Relaxed surfaces of NdCrB4 (Pbam)

Miller indices refer to the conventional cell with roughly a = 6.0 Å, b = 11.6 Å, c = 3.6 Å. A slab's termination, or an adsorbate's site, needn't be the most stable one. Unless it was free, the lattice is the bulk crystal's, which may come from another functional.

A (010) slab (16 B, 4 Cr and 4 Nd atoms), relaxed in r2SCAN:
24
Lattice="3.5644 0 0 0 6.056 0 0 0 25.7909" pbc="T T F"
B 1.782 0.085 7.954
B 1.782 1.717 7.966
Nd 0 3.718 8.07
Cr 0 0.741 8.95
B 1.782 5.331 9.44
B 1.782 2.19 9.646
B 1.782 3.855 10.336
B 1.782 0.65 10.528
Cr 0 5.274 10.916
Nd 0 2.26 11.732
B 1.782 4.35 12.106
B 1.782 0.118 12.186
B 1.782 3.145 13.607
B 1.782 1.32 13.684
Nd 0 5.287 14.059
Cr 0 2.245 14.875
B 1.782 3.676 15.264
B 1.782 0.826 15.455
B 1.782 5.216 16.145
B 1.782 2.301 16.351
Cr 0 3.767 16.842
Nd 0 0.688 17.722
B 1.782 3.112 17.837
B 1.782 4.743 17.826

A (110) slab (32 B, 8 Cr and 8 Nd atoms), relaxed in r2SCAN:
48
Lattice="3.5644 0 0 0 13.1905 0 0 0 25.9617" pbc="T T F"
Nd 0 7.477 7.684
B 1.782 5.489 7.961
B 1.782 3.872 8.281
B 1.782 9.378 8.765
Nd 0 1.483 8.959
Cr 0 4.724 9.117
B 1.782 12.663 9.314
B 1.782 10.966 9.359
B 1.782 6.297 9.496
B 1.782 8.061 9.843
B 1.782 3.379 9.907
Cr 0 9.61 10.01
Cr 0 11.953 10.471
B 1.782 4.966 10.666
B 1.782 0.288 10.825
B 1.782 2.122 11.117
B 1.782 10.621 11.126
Cr 0 3.659 11.362
Nd 0 6.812 11.527
B 1.782 8.896 11.467
B 1.782 12.114 12.051
B 1.782 4.815 12.391
B 1.782 3.027 12.737
Nd 0 0.874 12.824
Nd 0 10.247 13.139
B 1.782 8.094 13.225
B 1.782 6.307 13.572
B 1.782 12.198 13.912
Nd 0 4.31 14.435
B 1.782 2.226 14.496
Cr 0 7.463 14.6
B 1.782 0.5 14.836
B 1.782 8.999 14.846
B 1.782 10.833 15.137
B 1.782 6.155 15.296
Cr 0 12.359 15.492
Cr 0 1.511 15.953
B 1.782 3.061 16.12
B 1.782 7.743 16.055
B 1.782 4.825 16.467
B 1.782 0.156 16.603
B 1.782 11.649 16.649
Cr 0 6.398 16.845
Nd 0 9.638 17.004
B 1.782 1.744 17.198
B 1.782 7.25 17.682
B 1.782 5.633 18.002
Nd 0 3.644 18.279

A (211) slab (80 B, 20 Cr and 20 Nd atoms), relaxed in r2SCAN:
120
Lattice="9.3539 0 0 2.7165 11.9431 0 0 0 25.766" pbc="T T F"
Nd 4.423 0.765 7.929
B 1.715 1.086 8.029
B 5.535 5.473 7.978
Nd 8.122 6.694 7.971
B 5.344 7.118 7.999
B 4.696 11.425 8.004
B 1.274 5.461 8.135
Cr 3.443 5.965 8.076
B 9.482 11.47 8.084
Cr 11.815 11.904 8.102
B 6.336 2.705 8.329
B 9.96 8.583 8.321
Nd 9.135 3.025 8.38
Nd 3.487 9.013 8.384
B 7.114 1.111 8.666
B 6.616 4.335 8.746
B 10.804 7.071 8.677
Cr 8.154 9.757 8.74
B 10.351 10.199 8.741
Cr 4.433 3.773 8.784
B 2.171 4.198 8.83
B 5.846 10.31 8.834
B 2.465 2.469 8.926
B 6.162 8.487 8.875
B 8.324 0.768 10.045
B 7.819 4.897 10.134
B 2.997 5.053 10.11
B 2.666 6.817 10.053
B 11.336 10.885 10.076
Cr 10.063 5.468 10.239
B 6.821 11.011 10.152
B 3.658 2.256 10.33
B 7.358 8.178 10.257
Cr 9.077 11.45 10.276
Nd 1.702 0.306 10.477
Nd 5.43 6.252 10.479
B 8.124 6.547 10.844
B 4.415 0.63 10.902
Nd 6.372 2.552 10.89
Nd 10.108 8.547 10.902
Cr 1.685 3.361 10.966
Cr 5.396 9.324 10.963
B 7.672 9.759 10.993
B 8.78 3.767 11.072
B 3.957 3.924 11.054
B 9.103 2.055 11.173
B 3.443 8.097 11.181
B 3.129 9.884 11.163
B 5.598 0.291 12.287
B 9.633 4.607 12.319
B 9.301 6.331 12.254
B 8.634 10.439 12.304
B 5.077 4.425 12.501
Cr 7.357 5.015 12.505
B 4.622 7.771 12.548
B 4.083 10.547 12.488
Cr 6.366 10.977 12.493
B 0.925 1.86 12.578
Nd 2.691 5.828 12.663
Nd 11.031 11.799 12.652
Nd 3.639 2.102 13.103
Nd 7.369 8.074 13.114
B 1.707 0.159 13.218
B 5.405 6.07 13.188
Cr 8.326 2.915 13.261
B 1.252 3.505 13.265
Cr 2.68 8.896 13.273
B 4.963 9.326 13.278
B 6.051 3.323 13.447
B 6.383 1.599 13.512
B 10.086 7.639 13.479
B 9.766 9.434 13.462
B 6.581 5.875 14.593
B 5.917 9.989 14.603
B 5.603 11.776 14.585
B 2.373 4.006 14.712
B 6.903 4.163 14.694
Cr 4.644 4.569 14.8
B 10.728 10.114 14.773
Cr 3.65 10.549 14.803
B 7.559 1.383 14.922
Nd 9.312 5.378 14.876
B 1.914 7.3 14.864
Nd 8.292 11.326 14.864
Nd 0.899 1.678 15.287
Nd 4.628 7.624 15.289
B 2.672 5.674 15.436
Cr 5.621 2.462 15.527
Cr 9.323 8.423 15.49
B 11.041 11.695 15.509
B 7.865 3.033 15.632
B 2.225 8.862 15.614
B 3.663 1.113 15.713
B 3.332 2.877 15.656
B 7.359 7.162 15.721
B 7.064 8.988 15.69
B 3.865 5.461 16.84
B 4.159 3.732 16.936
B 3.2 9.563 16.932
B 2.884 11.386 16.891
B 9.067 3.594 17.02
Cr 1.897 4.157 16.982
B 8.049 9.674 17.025
Cr 10.246 10.116 17.026
B 4.879 0.859 17.089
B 8.57 6.819 17.1
Nd 6.549 4.905 17.386
B 9.348 5.225 17.437
Nd 5.559 10.86 17.382
B 8.44 11.291 17.445
B 5.055 2.469 17.631
Cr 2.886 1.965 17.69
B 4.615 6.844 17.737
Cr 6.585 7.969 17.664
B 8.918 8.403 17.682
B 0.985 0.812 17.767
Nd 7.562 1.235 17.796
B 0.795 2.457 17.788
Nd 1.907 7.165 17.837
B 4.35 8.448 17.762

A (041) slab (80 B, 20 Cr and 20 Nd atoms), relaxed in r2SCAN:
120
Lattice="6.056 0 0 0 18.4552 0 0 0 25.7886" pbc="T T F"
Nd 5.324 6.358 7.924
Nd 3.76 15.585 7.924
B 0.053 3.742 8.013
B 4.491 3.755 8.011
B 2.975 12.969 8.013
B 4.593 12.982 8.011
Cr 5.302 1.587 8.113
B 3.709 8.457 8.098
Cr 3.782 10.815 8.113
B 5.375 17.684 8.098
B 0.808 8.487 8.347
B 2.22 17.715 8.347
Nd 2.275 2.153 8.416
Nd 0.753 11.38 8.416
B 5.217 9.035 8.675
B 3.867 18.263 8.675
B 3.177 4.68 8.846
Cr 2.256 6.88 8.761
B 2.333 9.127 8.773
B 5.907 13.907 8.846
Cr 0.772 16.108 8.761
B 0.695 18.354 8.773
B 1.345 4.704 8.895
B 1.683 13.931 8.895
B 4.353 0.958 10.041
B 4.731 10.186 10.041
B 0.164 0.982 10.104
B 2.864 10.21 10.104
B 3.714 5.754 10.161
B 5.37 14.982 10.161
B 0.848 5.829 10.287
Cr 3.78 8.053 10.288
B 2.18 15.056 10.287
Cr 5.304 17.28 10.288
Nd 5.33 3.586 10.476
Nd 3.754 12.814 10.476
B 5.207 6.309 10.883
Nd 0.746 8.597 10.918
B 3.877 15.537 10.883
Nd 2.282 17.824 10.918
Cr 2.278 4.078 10.98
B 2.355 6.395 11.017
Cr 0.75 13.306 10.98
B 0.673 15.623 11.017
B 3.171 1.93 11.153
B 1.351 1.956 11.212
B 1.677 11.183 11.212
B 5.913 11.158 11.153
B 4.716 7.418 12.273
B 2.877 7.455 12.325
B 4.368 16.645 12.273
B 0.152 16.683 12.325
B 3.693 2.97 12.484
Cr 3.775 5.295 12.496
B 5.391 12.198 12.484
Cr 5.309 14.523 12.496
B 0.875 3.067 12.587
B 2.153 12.295 12.587
Nd 5.316 0.805 12.658
Nd 3.769 10.032 12.658
Nd 0.741 5.815 13.13
Nd 2.287 15.042 13.13
B 5.181 3.552 13.202
B 3.903 12.78 13.202
Cr 2.281 1.324 13.293
B 2.363 3.649 13.304
Cr 0.747 10.551 13.293
B 0.665 12.877 13.304
B 1.688 8.429 13.516
B 5.904 8.392 13.463
B 3.18 17.619 13.463
B 1.34 17.657 13.516
B 2.885 4.689 14.636
B 4.705 4.664 14.577
B 0.143 13.917 14.636
B 4.379 13.891 14.577
B 3.701 0.224 14.772
Cr 3.778 2.541 14.809
B 5.383 9.452 14.772
Cr 5.306 11.769 14.809
B 0.849 0.31 14.905
Nd 3.774 7.25 14.87
B 2.179 9.538 14.905
Nd 5.31 16.478 14.87
Nd 0.726 3.033 15.314
Nd 2.302 12.261 15.314
B 5.208 0.791 15.501
Cr 0.752 7.794 15.501
B 3.876 10.018 15.501
Cr 2.276 17.022 15.501
B 2.342 0.865 15.628
B 0.686 10.093 15.628
B 5.892 5.637 15.685
B 1.703 5.661 15.748
B 1.325 14.889 15.748
B 3.192 14.865 15.685
B 2.878 1.94 16.943
B 4.711 1.916 16.894
B 4.373 11.143 16.894
B 0.15 11.167 16.943
B 5.361 6.721 17.015
Cr 5.284 8.967 17.028
B 3.723 15.948 17.015
Cr 3.8 18.194 17.028
B 2.19 6.812 17.114
B 0.838 16.039 17.114
Nd 3.781 4.467 17.373
B 3.836 7.36 17.441
Nd 5.303 13.694 17.373
B 5.248 16.588 17.441
Cr 0.754 5.033 17.675
B 0.681 7.391 17.691
Cr 2.274 14.261 17.675
B 2.347 16.618 17.691
B 1.565 2.865 17.779
B 6.003 2.878 17.776
B 1.463 12.092 17.779
B 3.081 12.105 17.776
Nd 0.732 0.262 17.864
Nd 2.296 9.489 17.864

A (101) slab (64 B, 16 Cr and 16 Nd atoms), relaxed in r2SCAN:
96
Lattice="7.0271 0 0 0 11.7181 0 0 0 27.6528" pbc="T T F"
Nd 3.191 4.185 8.004
B 6.281 7.953 8.047
Cr 3.003 0.927 8.127
B 6.564 6.315 8.266
B 0.32 9.278 8.364
B 0.909 10.784 8.352
Nd 4.671 9.929 8.67
B 0.608 3.775 8.802
B 0.923 5.435 8.843
Cr 4.649 6.872 8.919
B 1.069 0.579 9.001
B 1.517 2.279 9.159
Nd 5.845 1.81 9.412
B 1.809 9.465 9.357
B 2.475 6.272 9.593
B 2.205 11.153 9.637
Cr 5.91 4.871 9.665
B 2.899 8.028 9.84
B 3.15 2.171 10.041
B 3.567 0.372 10.291
B 3.752 5.327 10.357
Nd 0.252 7.608 10.43
Cr 0.133 10.751 10.463
B 4.195 3.638 10.594
B 4.461 8.093 10.815
Cr 1.436 0.973 11.145
B 4.897 6.388 11.1
B 5.055 11.34 11.12
Nd 1.476 4.094 11.194
B 5.471 9.577 11.402
B 5.766 3.686 11.604
B 6.337 0.545 11.911
B 6.178 5.457 11.867
Cr 2.775 6.827 11.899
Nd 2.79 9.937 11.906
B 6.783 2.209 12.191
B 0.027 9.516 12.377
Nd 4.045 1.772 12.634
B 0.467 11.196 12.642
Cr 4.067 4.894 12.659
B 0.636 6.237 12.761
B 1.063 8.003 12.992
B 1.342 2.138 13.145
B 1.763 0.391 13.391
Nd 5.391 7.646 13.444
Cr 5.37 10.761 13.434
B 1.923 5.328 13.504
B 2.381 3.651 13.758
B 2.635 8.067 13.895
B 3.092 6.389 14.149
Cr 6.672 0.957 14.219
Nd 6.652 4.072 14.209
B 3.252 11.327 14.262
B 3.673 9.58 14.508
B 3.953 3.715 14.661
B 4.379 5.481 14.892
B 4.548 0.522 15.011
Cr 0.948 6.824 14.993
Nd 0.97 9.946 15.019
B 4.988 2.202 15.276
B 5.259 9.509 15.462
Nd 2.225 1.781 15.746
B 5.705 11.173 15.742
Cr 2.24 4.891 15.754
B 5.864 6.261 15.786
B 6.276 8.032 16.049
B 6.571 2.141 16.251
B 6.987 0.378 16.534
Nd 3.54 7.624 16.459
Cr 3.579 10.744 16.508
B 0.118 5.33 16.553
B 0.554 3.625 16.838
B 0.82 8.08 17.059
Cr 4.881 0.967 17.19
Nd 4.763 4.11 17.223
B 1.263 6.391 17.296
B 1.447 11.346 17.363
B 1.865 9.547 17.611
B 2.117 3.69 17.814
B 2.809 0.565 18.015
Cr 6.133 6.846 17.988
B 2.54 5.446 18.06
Nd 6.198 9.908 18.241
B 3.206 2.253 18.296
B 3.498 9.439 18.494
Cr 0.366 4.846 18.734
B 3.945 11.139 18.652
B 4.092 6.284 18.811
B 4.406 7.943 18.851
Nd 0.345 1.789 18.983
B 4.106 0.934 19.302
B 4.695 2.44 19.288
B 5.478 5.403 19.388
Cr 2.011 10.79 19.527
B 5.76 3.765 19.606
Nd 1.824 7.533 19.649

A (121) slab (64 B, 16 Cr and 16 Nd atoms, net moment 3.1 μB), relaxed in r2SCAN with the first 39 atoms held:
96
Lattice="7.0271 0 0 -3.4111 13.2309 0 0 0 26.243" pbc="T T F"
B 2.446 3.901 11.153
Cr 1.96 8.99 11.164
B 3.734 2.739 11.4
Nd 1.439 1.302 11.456
B 3.382 12.368 11.545
B 0.258 7.45 11.56
B 5.762 0.756 11.708
B -1.644 10.207 11.741
Nd 0.637 11.778 11.746
B 2.868 5.343 12.19
Nd 4.582 7.552 12.152
B -0.164 9.122 12.157
B -2.066 11.88 12.338
Nd 0.164 4.797 12.442
B 1.837 6.962 12.354
B 4.896 3.36 12.498
B 6.184 2.198 12.745
Cr 3.259 10.34 12.734
B 4.446 4.967 13.042
Cr 4.061 1.307 13.201
B 1.125 9.58 13.253
Cr 2.762 3.366 13.418
B 2.286 8.324 13.366
B -1.035 12.936 13.577
B 0.638 2.474 13.874
Cr 0.152 7.564 13.884
B 1.926 1.312 14.121
Nd 3.247 13.106 14.177
B -1.55 6.023 14.281
B 1.574 10.941 14.265
B 0.543 12.561 14.429
B 3.575 8.781 14.462
Nd -1.171 10.351 14.467
B 1.06 3.916 14.91
Nd 2.774 6.126 14.873
B -1.972 7.696 14.877
B 0.029 5.536 15.074
B 3.153 10.454 15.059
Nd 5.384 3.371 15.163
Cr 0.484 3.953 7.87
B -2.344 12.423 8.015
Cr -0.811 6.087 8.079
B -1.181 11.156 8.122
B 6.019 2.561 8.387
Cr 3.945 10.579 8.4
Nd 3.269 2.706 8.582
B 4.302 5.316 8.691
Nd 5.821 0.018 8.83
B 5.471 4.113 8.764
B 1.506 0.554 8.897
B 0.528 2.109 9.092
B 2.431 9.215 9.112
B 0.13 11.613 9.064
Nd -0.522 8.999 9.311
B 1.609 10.646 9.431
B 4.651 6.79 9.531
B 3.109 0.053 9.599
Nd 2.003 6.263 9.579
B 3.76 8.343 9.631
B -0.331 4.778 9.842
B 0.985 3.621 10.065
Cr -2.001 11.743 10.132
B -0.768 6.409 10.366
Cr 5.854 2.735 10.539
B 2.922 11.017 10.502
B 4.112 9.733 10.611
B 4.195 1.139 10.826
Cr 4.565 4.775 10.764
B 3.089 1.936 15.265
Cr 1.461 8.906 15.421
B 4.364 0.752 15.539
Cr -1.151 13.152 15.835
B 2.596 3.516 15.854
B -0.692 8.146 15.952
Cr 0.965 1.98 16.07
B 0.494 6.857 16.089
B -2.792 11.534 16.259
B 5.85 1.086 16.571
Cr 5.369 6.144 16.603
B -3.198 13.193 16.849
B -0.228 9.53 16.914
B -1.229 10.995 17.016
Nd 1.413 11.633 17.025
B 3.655 4.625 17.094
B 1.835 7.319 17.188
Nd 3.991 8.92 17.338
B 3.287 6.283 17.407
B 6.119 2.673 17.522
B 5.244 4.159 17.585
B 1.31 8.981 17.597
Nd 0.917 4.669 17.685
B -1.666 12.284 17.819
Nd 3.616 1.967 17.947
B 1.354 0.587 18.008
B -0.02 1.429 17.991
Cr -0.231 7.588 18.086

A (121) slab (128 B, 32 Cr and 32 Nd atoms), relaxed in r2SCAN:
192
Lattice="13.6636 0 0 3.5086 13.6093 0 0 0 26.6187" pbc="T T F"
Cr 7.196 12.193 7.844
B 16.085 12.825 8.054
Cr 9.594 12.893 8.063
B 14.594 12.017 8.169
B 2.732 0.363 8.395
Cr 10.966 0.44 8.491
Cr 12.646 7.404 8.538
Nd 3.611 2.966 8.595
B 4.913 6.177 8.642
B 6.078 7.296 8.62
Nd 5.294 9.846 8.61
B 5.846 1.338 8.655
B 4.381 0.486 8.77
Nd 0.314 1.17 8.84
B 7.667 7.249 8.792
Nd 2.05 7.885 8.933
B 3.647 12.03 8.888
B 9.978 2.367 9.046
B 14.708 10.58 9.045
B 1.866 5.133 9.103
B 3.506 5.603 9.13
B 11.679 9.209 9.067
B 5.412 12.588 9.094
B 12.99 3.801 9.262
Nd 10.632 5.096 9.3
Nd 12.342 11.874 9.286
B 11.648 2.614 9.415
B 13.373 9.385 9.449
B 7.181 0.616 9.522
Nd 7.339 3.31 9.521
Nd 9.049 10.054 9.519
B 8.938 1.131 9.631
B 1.01 3.742 9.625
B 9.037 7.339 9.583
B 2.774 10.558 9.552
B 10.703 7.916 9.672
B 6.403 6.033 9.764
B 8.221 12.726 9.821
B 6.766 11.743 10.026
B 4.97 4.969 10.06
Cr 13.642 5.752 10.064
Cr 15.389 12.617 10.149
B 9.913 12.736 10.338
B 8.127 5.998 10.351
Cr 2.94 0.444 10.535
B 11.722 1.229 10.523
B 10.172 0.4 10.641
Cr 4.645 7.271 10.557
B 13.481 8.006 10.551
Cr 5.254 1.175 10.746
B 11.94 7.169 10.667
B 1.819 2.439 10.823
Cr 6.958 8 10.762
B 3.554 9.243 10.764
B 4.944 3.448 11.088
B 6.675 10.242 11.063
Cr 9.98 2.682 11.21
Cr 11.727 9.453 11.216
B 3.49 2.497 11.347
B 5.212 9.31 11.333
B 8.891 4.681 11.498
Nd 2.667 5.052 11.544
B 10.658 11.478 11.513
Nd 4.394 11.883 11.452
B 12.911 0.449 11.564
B 14.67 7.235 11.559
B 1.051 1.028 11.703
B 12.049 5.812 11.739
B 2.774 7.833 11.702
Nd 14.767 10.052 11.738
B 13.798 12.642 11.749
Nd 13.027 3.22 11.82
Nd 7.938 0.462 12.145
B 6.252 2.691 12.12
B 10.633 4.679 12.117
B 7.977 9.493 12.122
B 12.381 11.476 12.133
Nd 9.683 7.262 12.152
B 8.036 3.268 12.284
B 9.791 10.072 12.288
Nd 6.36 5.434 12.4
B 13.779 5.824 12.353
Nd 8.118 12.23 12.424
B 15.525 12.647 12.38
B 3.796 1.236 12.499
B 5.524 8.045 12.476
B 2.344 0.265 12.749
Cr 10.968 1.075 12.743
B 4.086 7.073 12.736
Cr 12.718 7.866 12.756
B 5.472 1.262 13.022
B 7.203 8.071 13.009
Cr 2.017 2.537 13.234
Cr 3.737 9.354 13.193
B 10.752 3.328 13.258
B 12.509 10.126 13.262
B 9.239 2.514 13.357
Cr 4.348 3.286 13.425
B 10.996 9.312 13.361
Cr 6.067 10.104 13.384
B 14.545 4.569 13.609
B 16.276 11.378 13.597
Cr 9.03 4.774 13.863
B 3.998 5.568 13.882
Cr 10.78 11.566 13.876
B 5.741 12.376 13.87
B 2.56 4.595 14.143
B 4.289 11.405 14.119
Nd 13.63 0.41 14.195
Nd 15.388 7.206 14.218
B 9.732 13.602 14.239
B 11.957 2.569 14.33
B 7.969 6.816 14.266
B 13.712 9.373 14.335
B 9.367 1.164 14.485
B 13.771 3.147 14.497
Nd 12.065 5.378 14.467
B 11.115 7.961 14.502
B 15.496 9.949 14.499
Nd 13.81 12.179 14.474
Nd 8.721 9.42 14.799
Nd 6.981 2.589 14.881
B 5.311 4.808 14.917
B 9.699 6.828 14.879
B 7.033 11.613 14.916
B 11.459 13.607 14.87
B 11.09 1.162 15.105
B 7.078 5.405 15.059
Nd 5.418 7.588 15.075
B 12.857 7.959 15.121
B 8.837 12.191 15.055
Nd 3.691 0.757 15.167
B 2.872 3.331 15.285
B 4.595 10.143 15.272
Cr 10.021 3.187 15.403
Cr 11.768 9.958 15.409
B 3.14 9.192 15.53
B 1.409 2.398 15.556
B 6.265 10.201 15.796
B 4.53 3.398 15.854
Cr 14.79 4.641 15.857
Cr 16.494 11.466 15.873
B 9.808 5.471 15.951
B 11.576 12.241 15.977
B 8.267 4.634 16.067
Cr 3.439 5.37 16.062
B 10.026 11.411 16.095
Cr 5.144 12.197 16.083
B 13.621 6.642 16.268
B 15.343 13.514 16.281
Cr 6.359 0.024 16.47
B 1.318 0.897 16.593
Cr 8.106 6.889 16.554
B 3.115 7.671 16.559
B 17.035 13.523 16.798
B 11.045 4.724 16.946
B 15.345 6.607 16.855
B 12.71 5.302 17.036
B 7.075 8.898 16.993
B 12.81 11.509 16.988
B 5.31 2.083 17.067
Nd 12.698 2.586 17.099
Nd 14.408 9.33 17.097
B 14.567 12.024 17.097
B 8.375 3.256 17.17
B 10.1 10.026 17.204
Nd 9.406 0.767 17.333
Nd 11.116 7.544 17.319
B 8.759 8.84 17.356
B 2.673 0.052 17.524
B 4.578 7.038 17.489
B 6.218 7.508 17.516
B 7.04 2.061 17.574
B 10.069 3.432 17.552
B 11.771 10.272 17.573
B 4.438 0.61 17.731
Nd 6.034 4.756 17.685
B 14.081 5.393 17.826
Nd 7.77 11.471 17.779
B 3.704 12.155 17.849
Nd 2.79 2.795 18.009
B 2.006 5.345 17.999
B 3.171 6.465 17.976
Nd 4.473 9.674 18.023
B 15.902 11.302 17.964
Cr 9.102 5.237 18.08
Cr 10.782 12.201 18.128
B 5.353 12.278 18.223
B 7.154 0.624 18.449
B 9.171 13.425 18.565
Cr 15.663 13.357 18.556
Cr 0.888 0.447 18.775
